Relaxed crystal structures

V2P5O16 (P2/c), relaxed in r2SCAN:
{"group": "P2/c", "cell": {"a": 5.036, "b": 6.719, "c": 18.824, "beta": 90}, "sites": [["V", "4g", 0.2463, 0.1798, 0.4063], ["P", "2e", 0, 0.2661, 0.25], ["P", "4g", 0.2473, 0.1252, 0.5765], ["P", "4g", 0.2604, 0.4617, 0.1304], ["O", "4g", 0.0352, 0.044, 0.9263], ["O", "4g", 0.0638, 0.3615, 0.0831], ["O", "4g", 0.1519, 0.1509, 0.304], ["O", "4g", 0.2007, 0.415, 0.212], ["O", "4g", 0.2234, 0.3069, 0.6319], ["O", "4g", 0.3378, 0.2106, 0.5064], ["O", "4g", 0.4386, 0.0171, 0.1113], ["O", "4g", 0.4517, 0.4168, 0.383]]}

Co2P5O16 (P2/c), relaxed in r2SCAN:
{"group": "P2/c", "cell": {"a": 4.812, "b": 6.538, "c": 18.326, "beta": 91.57}, "sites": [["Co", "4g", 0.2426, 0.1739, 0.4066], ["P", "2e", 0, 0.2462, 0.25], ["P", "4g", 0.2445, 0.1278, 0.5735], ["P", "4g", 0.2721, 0.4489, 0.1301], ["O", "4g", 0.0585, 0.0597, 0.933], ["O", "4g", 0.0723, 0.3399, 0.0793], ["O", "4g", 0.1465, 0.1214, 0.3074], ["O", "4g", 0.2103, 0.3995, 0.2133], ["O", "4g", 0.2268, 0.3139, 0.6313], ["O", "4g", 0.3521, 0.2198, 0.5039], ["O", "4g", 0.4232, 0.4165, 0.3813], ["O", "4g", 0.4333, 0.0256, 0.112]]}

Mn2P5O16 (P2/c), relaxed in r2SCAN:
{"group": "P2/c", "cell": {"a": 4.914, "b": 6.602, "c": 18.817, "beta": 90.2}, "sites": [["Mn", "4g", 0.2507, 0.1766, 0.4067], ["P", "2e", 0, 0.2513, 0.25], ["P", "4g", 0.24, 0.1273, 0.576], ["P", "4g", 0.2628, 0.4557, 0.1312], ["O", "4g", 0.0538, 0.0548, 0.9297], ["O", "4g", 0.0654, 0.3509, 0.0829], ["O", "4g", 0.1471, 0.1315, 0.3052], ["O", "4g", 0.2058, 0.4038, 0.2125], ["O", "4g", 0.2193, 0.3099, 0.6333], ["O", "4g", 0.3459, 0.2171, 0.5079], ["O", "4g", 0.4259, 0.0245, 0.1122], ["O", "4g", 0.4399, 0.4185, 0.3828]]}

Fe2P5O16 (P2/c), relaxed in r2SCAN:
{"group": "P2/c", "cell": {"a": 5.01, "b": 6.713, "c": 18.528, "beta": 90.7}, "sites": [["Fe", "4g", 0.2492, 0.1775, 0.4078], ["P", "2e", 0, 0.2613, 0.25], ["P", "4g", 0.2379, 0.1262, 0.5777], ["P", "4g", 0.2664, 0.4591, 0.1305], ["O", "4g", 0.0503, 0.0565, 0.9293], ["O", "4g", 0.0708, 0.359, 0.0815], ["O", "4g", 0.1427, 0.1396, 0.306], ["O", "4g", 0.2051, 0.4079, 0.2133], ["O", "4g", 0.2243, 0.3091, 0.6339], ["O", "4g", 0.3411, 0.2136, 0.5074], ["O", "4g", 0.4223, 0.0226, 0.1127], ["O", "4g", 0.4418, 0.421, 0.3815]]}

Cr2P5O16 (P2/c), relaxed in r2SCAN:
{"group": "P2/c", "cell": {"a": 4.969, "b": 6.66, "c": 18.634, "beta": 90.81}, "sites": [["Cr", "4g", 0.2456, 0.1808, 0.4071], ["P", "2e", 0, 0.2612, 0.25], ["P", "4g", 0.2438, 0.1246, 0.5762], ["P", "4g", 0.2642, 0.4601, 0.1308], ["O", "4g", 0.0461, 0.05, 0.9291], ["O", "4g", 0.0662, 0.3576, 0.0821], ["O", "4g", 0.1489, 0.1429, 0.3056], ["O", "4g", 0.2048, 0.4108, 0.2129], ["O", "4g", 0.2231, 0.3065, 0.6327], ["O", "4g", 0.3363, 0.2145, 0.5061], ["O", "4g", 0.4345, 0.0226, 0.111], ["O", "4g", 0.4429, 0.4207, 0.3818]]}

Ti2P5O16 (P2/c), relaxed in r2SCAN:
{"group": "P2/c", "cell": {"a": 5.137, "b": 6.762, "c": 19.03, "beta": 90.36}, "sites": [["Ti", "4g", 0.2516, 0.1871, 0.4068], ["P", "2e", 0, 0.2762, 0.25], ["P", "4g", 0.2439, 0.1229, 0.5769], ["P", "4g", 0.253, 0.4718, 0.1319], ["O", "4g", 0.0268, 0.0345, 0.925], ["O", "4g", 0.0517, 0.3773, 0.086], ["O", "4g", 0.1494, 0.1623, 0.3037], ["O", "4g", 0.1976, 0.4238, 0.2127], ["O", "4g", 0.2241, 0.2972, 0.6343], ["O", "4g", 0.32, 0.2176, 0.5081], ["O", "4g", 0.4443, 0.018, 0.107], ["O", "4g", 0.4688, 0.4215, 0.383]]}

Co2P5O16 (P2/c), relaxed in HSE06:
{"group": "P2/c", "cell": {"a": 5.059, "b": 6.765, "c": 18.885, "beta": 90.21}, "sites": [["Co", "4g", 0.2554, 0.1715, 0.404], ["P", "2e", 0, 0.2595, 0.25], ["P", "4g", 0.236, 0.1332, 0.578], ["P", "4g", 0.2524, 0.4495, 0.1291], ["O", "4g", 0.0408, 0.0528, 0.9241], ["O", "4g", 0.0552, 0.3512, 0.0825], ["O", "4g", 0.1567, 0.1447, 0.3025], ["O", "4g", 0.1936, 0.4079, 0.2105], ["O", "4g", 0.219, 0.3197, 0.6294], ["O", "4g", 0.3345, 0.2049, 0.5065], ["O", "4g", 0.4622, 0.4041, 0.3843], ["O", "4g", 0.4388, 0.0017, 0.1111]]}
